Relaxed crystal structures

CsTa3O6(SeO3)2 (P-3m1), relaxed in r2SCAN:
{"group": "P-3m1", "cell": {"a": 5.549, "c": 10.661}, "sites": [["Cs", "1a", 0, 0, 0], ["Ta", "1b", 0, 0, 0.5], ["Ta", "2d", "1/3", "2/3", 0.3015], ["Se", "2d", "1/3", "2/3", 0.7501], ["O", "6i", 0.1658, 0.8342, 0.3918], ["O", "6i", 0.4925, 0.5075, 0.8233]]}

Ta4SiO12 (I-4), relaxed in r2SCAN:
{"group": "I-4", "cell": {"a": 10.632, "c": 3.829}, "sites": [["Si", "2d", 0, 0.5, 0.75], ["Ta", "8g", 0.1204, 0.2254, 0.0093], ["O", "8g", 0.3288, 0.2692, -0.002], ["O", "8g", 0.1765, 0.0441, 0.982], ["O", "8g", 0.4016, 0.9156, 0.0248]]}

Ta2VO6(AsO4) (Cm), relaxed in r2SCAN:
{"group": "Cm", "cell": {"a": 12.262, "b": 6.684, "c": 5.49, "beta": 90.1}, "sites": [["Ta", "2a", 0.105, 0, 0.25], ["Ta", "2a", 0.8939, 0, 0.7486], ["As", "2a", 0.3016, 0, 0.7628], ["V", "2a", 0.6944, 0, 0.2607], ["O", "2a", 0.0119, 0, 0.9718], ["O", "2a", 0.9858, 0, 0.4707], ["O", "2a", 0.2404, 0, 0.0337], ["O", "2a", 0.7591, 0, 0.5322], ["O", "2a", 0.2113, 0, 0.5344], ["O", "2a", 0.7857, 0, 0.0297], ["O", "4b", 0.3832, 0.2025, 0.7441], ["O", "4b", 0.6128, 0.2065, 0.2438]]}

GeTa2MoO10 (Cm), relaxed in r2SCAN:
{"group": "Cm", "cell": {"a": 12.397, "b": 6.809, "c": 5.575, "beta": 89.9}, "sites": [["Ta", "2a", 0.108, 0, 0.25], ["Ta", "2a", 0.8993, 0, 0.7471], ["Ge", "2a", 0.2985, 0, 0.755], ["Mo", "2a", 0.6846, 0, 0.2649], ["O", "2a", 0.0043, 0, 0.9831], ["O", "2a", 0.985, 0, 0.4732], ["O", "2a", 0.224, 0, 0.022], ["O", "2a", 0.7511, 0, 0.5396], ["O", "2a", 0.2079, 0, 0.513], ["O", "2a", 0.7772, 0, 0.0311], ["O", "4b", 0.3743, 0.2161, 0.7465], ["O", "4b", 0.5979, 0.2062, 0.2457]]}
